Relaxed surfaces of HgMg2Te3 (Imm2)

Miller indices refer to the conventional cell with roughly a = 13.7 Å, b = 4.6 Å, c = 6.5 Å. A slab's termination, or an adsorbate's site, needn't be the most stable one. Unless it was free, the lattice is the bulk crystal's, which may come from another functional.

A (100) slab (2 Hg, 4 Mg and 6 Te atoms), relaxed in r2SCAN+rVV10 with the first 4 atoms held:
12
Lattice="4.593 0 0 0 6.438 0 0 0 25.7435" pbc="T T F"
Te 2.296 4.858 11.702
Mg 0 6.429 11.723
Te 0 1.563 14.02
Hg 2.296 3.219 14.02
Te 2.296 4.669 6.957
Hg 0 5.959 7.784
Mg 2.296 3.274 9.363
Te 0 1.694 9.527
Te 2.296 4.915 16.301
Mg 0 0.063 16.4
Mg 2.296 2.789 18.034
Te 0 1.516 18.744

A (010) slab (5 Hg, 10 Mg and 15 Te atoms), relaxed in r2SCAN+rVV10:
30
Lattice="6.438 0 0 0 13.7206 0 0 0 23.5059" pbc="T T F"
Te 4.827 0 6.876
Te 4.911 4.537 6.985
Te 4.911 9.184 6.985
Mg 3.554 2.281 7.691
Mg 3.554 11.44 7.691
Hg 3.64 6.86 7.767
Hg 6.179 0 9.321
Mg 6.3 4.557 9.379
Mg 6.3 9.163 9.379
Te 1.487 2.287 9.477
Te 1.437 6.86 9.475
Te 1.487 11.434 9.477
Te 4.682 0 11.753
Mg 3.077 2.296 11.753
Te 4.772 4.53 11.753
Hg 3.126 6.86 11.753
Te 4.772 9.19 11.753
Mg 3.077 11.424 11.753
Te 1.487 2.287 14.029
Te 1.437 6.86 14.031
Te 1.487 11.434 14.029
Mg 6.3 4.557 14.126
Mg 6.3 9.163 14.126
Hg 6.179 0 14.185
Hg 3.64 6.86 15.739
Mg 3.554 2.281 15.815
Mg 3.554 11.44 15.815
Te 4.911 4.537 16.52
Te 4.911 9.184 16.52
Te 4.827 0 16.63

A (312) slab (5 Hg, 10 Mg and 15 Te atoms), relaxed in r2SCAN+rVV10 with the first 6 atoms held:
30
Lattice="7.9183 0 0 -0.0469 11.2173 0 0 0 23.5246" pbc="T T F"
Mg 3.957 0.022 11.749
Te 6.593 6.587 11.728
Te 3.911 2.804 11.765
Hg 6.586 3.755 11.761
Mg 1.304 7.5 11.759
Te 1.296 10.282 11.797
Te 1.188 10.341 6.916
Te 3.824 2.878 7.037
Te 6.403 6.603 7.017
Mg 3.604 0.257 7.719
Mg 6.202 3.981 7.757
Hg 0.885 7.721 7.773
Mg 2.668 3.723 9.399
Mg 5.276 7.489 9.388
Hg 0.081 11.139 9.35
Te 0.043 2.785 9.474
Te 2.663 6.516 9.548
Te 5.248 10.273 9.499
Te 2.631 6.556 14.021
Te 5.277 10.298 13.978
Mg 0.03 0.004 14.124
Te 0.046 2.797 14.057
Mg 2.669 3.768 14.11
Hg 5.373 7.446 14.185
Hg 3.539 0.335 15.715
Mg 6.231 4.036 15.768
Mg 0.937 7.76 15.798
Te 3.83 2.972 16.493
Te 1.119 10.386 16.508
Te 6.498 6.624 16.601

A (310) slab (10 Hg, 20 Mg and 30 Te atoms), relaxed in r2SCAN+rVV10:
60
Lattice="6.438 0 0 0 19.4451 0 0 0 30.5388" pbc="T T F"
Hg 6.378 16.243 8.551
Te 4.859 1.309 8.672
Te 1.529 4.987 8.673
Te 1.831 11.417 8.732
Te 4.553 14.339 8.69
Te 1.859 18.043 8.733
Te 4.758 8.025 8.844
Hg 3.142 3.106 9.851
Mg 6.386 3.175 9.913
Mg 6.437 9.822 9.885
Hg 0.174 13.102 10.216
Mg 6.391 6.475 10.418
Mg 3.246 9.697 10.396
Mg 3.191 16.175 10.352
Mg 0.01 19.312 10.448
Te 1.551 1.628 11.998
Te 4.848 4.683 11.977
Te 1.553 8.152 12.042
Te 4.907 11.318 12.001
Te 4.84 17.688 12.037
Te 1.635 14.655 12.099
Mg 3.205 6.388 13.473
Mg 3.231 12.931 13.562
Hg 3.281 19.375 13.642
Mg 6.414 3.16 13.701
Mg 6.419 16.167 13.717
Hg 6.37 9.723 13.846
Te 1.634 4.824 15.188
Te 4.72 7.947 15.242
Te 4.885 14.437 15.245
Te 1.666 11.394 15.294
Te 1.501 17.884 15.296
Te 4.853 1.562 15.351
Hg 3.151 16.108 16.692
Mg 3.195 3.225 16.838
Mg 3.2 9.664 16.822
Hg 0.062 6.456 16.897
Mg 0.012 12.899 16.976
Mg 6.424 19.443 17.066
Te 4.854 11.176 18.44
Te 4.77 4.758 18.54
Te 1.621 8.143 18.502
Te 1.688 14.513 18.537
Te 4.772 17.678 18.497
Te 1.629 1.703 18.562
Mg 3.229 6.519 20.091
Mg 0.026 16.133 20.142
Mg 3.172 19.356 20.121
Mg 6.41 9.656 20.187
Hg 3.393 12.728 20.323
Mg 3.167 3.211 20.625
Hg 6.361 3.279 20.688
Mg 3.218 16.009 20.654
Te 1.539 17.806 21.695
Te 5.078 7.788 21.806
Te 1.334 11.492 21.849
Te 5.05 14.414 21.807
Te 4.748 1.399 21.866
Te 1.64 5.076 21.867
Hg 3.159 9.587 21.988

A (100) slab (2 Hg, 4 Mg and 6 Te atoms), relaxed in r2SCAN+rVV10:
12
Lattice="4.593 0 0 0 6.438 0 0 0 25.8172" pbc="T T F"
Te 2.296 4.806 6.899
Mg 0 6.036 7.745
Hg 2.296 3.369 9.29
Te 0 1.673 9.541
Te 2.296 4.94 11.718
Mg 0 0.091 11.852
Mg 2.296 3.31 13.965
Te 0 1.721 14.1
Te 2.296 4.892 16.276
Hg 0 0.15 16.527
Mg 2.296 2.817 18.072
Te 0 1.587 18.918

A (100) slab (3 Hg, 6 Mg and 9 Te atoms), relaxed in r2SCAN+rVV10 with the first 6 atoms held:
18
Lattice="4.593 0 0 0 6.438 0 0 0 32.6038" pbc="T T F"
Te 0 1.563 14.02
Hg 2.296 3.219 14.02
Te 2.296 4.858 16.339
Mg 0 6.429 16.317
Te 0 1.638 18.562
Mg 2.296 3.21 18.584
Te 2.296 4.613 6.95
Hg 0 5.89 7.803
Mg 2.296 3.195 9.337
Te 0 1.625 9.54
Te 2.296 4.808 11.658
Mg 0 6.39 11.768
Hg 0 6.415 20.847
Te 2.296 4.75 20.908
Te 0 1.654 23.158
Mg 2.296 3.235 23.284
Mg 0 5.971 24.895
Te 2.296 4.704 25.615
